Relaxed surfaces of Sc2ZrO (Cmmm)

Miller indices refer to the conventional cell with roughly a = 4.8 Å, b = 9.2 Å, c = 3.2 Å. A slab's termination, or an adsorbate's site, needn't be the most stable one. Unless it was free, the lattice is the bulk crystal's, which may come from another functional.

A (100) slab with Cl added as an adsorbate (ClO8Sc16Zr8), relaxed in RPBE with the first 16 atoms held:
33
Lattice="6.4502 0 0 0 9.1635 0 0 0 22.4092" pbc="T T F"
O 1.613 0 6.085
O 4.838 0 6.085
Sc 0 1.496 6.253
Sc 3.225 1.496 6.253
Sc 0 7.668 6.253
Sc 3.225 7.668 6.253
Zr 1.613 4.582 6.43
Zr 4.838 4.582 6.43
Zr 1.613 0 8.666
Zr 4.838 0 8.666
Sc 0 3.101 8.737
Sc 3.225 3.101 8.737
Sc 0 6.062 8.737
Sc 3.225 6.062 8.737
O 1.613 4.582 8.791
O 4.838 4.582 8.791
O 4.838 0.004 11.117
O 1.613 9.156 11.129
Sc 0 1.489 11.19
Sc 3.225 1.489 11.19
Zr 4.838 4.585 11.233
Sc 0.001 7.676 11.152
Sc 3.225 7.676 11.152
Zr 1.613 4.575 11.261
Zr 4.838 9.115 13.436
Zr 1.613 0.005 13.459
Sc 0 6.091 13.642
Sc 3.225 6.091 13.642
Sc 3.23 3.102 13.71
Sc 6.445 3.102 13.71
O 1.613 4.649 13.804
O 4.838 4.572 13.812
Cl 1.613 1.809 15.448

A (100) slab with Cl added as an adsorbate (ClO8Sc16Zr8), relaxed in RPBE with the first 16 atoms held:
33
Lattice="6.4502 0 0 0 9.1635 0 0 0 22.4092" pbc="T T F"
O 1.613 0 6.085
O 4.838 0 6.085
Sc 0 1.496 6.253
Sc 3.225 1.496 6.253
Sc 0 7.668 6.253
Sc 3.225 7.668 6.253
Zr 1.613 4.582 6.43
Zr 4.838 4.582 6.43
Zr 1.613 0 8.666
Zr 4.838 0 8.666
Sc 0 3.101 8.737
Sc 3.225 3.101 8.737
Sc 0 6.062 8.737
Sc 3.225 6.062 8.737
O 1.613 4.582 8.791
O 4.838 4.582 8.791
Sc 0 1.479 11.192
Sc 3.225 1.469 11.198
Zr 1.624 4.609 11.221
Zr 4.827 4.609 11.221
Sc 0 7.674 11.167
Sc 3.225 7.672 11.164
O 1.614 9.16 11.161
O 4.836 9.16 11.161
Zr 1.585 9.123 13.491
Zr 4.865 9.123 13.491
Sc 3.225 3.17 13.581
Sc 0 6.072 13.64
Sc 0 3.069 13.703
Sc 3.225 6.124 13.671
O 1.602 4.569 13.829
O 4.848 4.569 13.829
Cl 0 1.133 15.463

A (100) slab with Cl added as an adsorbate (ClO8Sc16Zr8), relaxed in RPBE with the first 16 atoms held:
33
Lattice="6.4502 0 0 0 9.1635 0 0 0 22.4092" pbc="T T F"
O 1.613 0 6.085
O 4.838 0 6.085
Sc 0 1.496 6.253
Sc 3.225 1.496 6.253
Sc 0 7.668 6.253
Sc 3.225 7.668 6.253
Zr 1.613 4.582 6.43
Zr 4.838 4.582 6.43
Zr 1.613 0 8.666
Zr 4.838 0 8.666
Sc 0 3.101 8.737
Sc 3.225 3.101 8.737
Sc 0 6.062 8.737
Sc 3.225 6.062 8.737
O 1.613 4.582 8.791
O 4.838 4.582 8.791
O 1.613 0 11.134
O 4.838 0 11.147
Sc 0.001 1.477 11.178
Sc 3.224 1.477 11.178
Zr 1.613 4.582 11.231
Zr 4.838 4.582 11.213
Sc 0.001 7.687 11.178
Sc 3.224 7.687 11.178
Zr 1.613 0 13.541
Zr 4.838 0 13.473
Sc 3.243 3.107 13.614
Sc 6.432 3.107 13.614
Sc 3.243 6.056 13.614
Sc 6.432 6.056 13.614
O 1.613 4.582 13.846
O 4.838 4.582 13.808
Cl 1.613 0 15.987
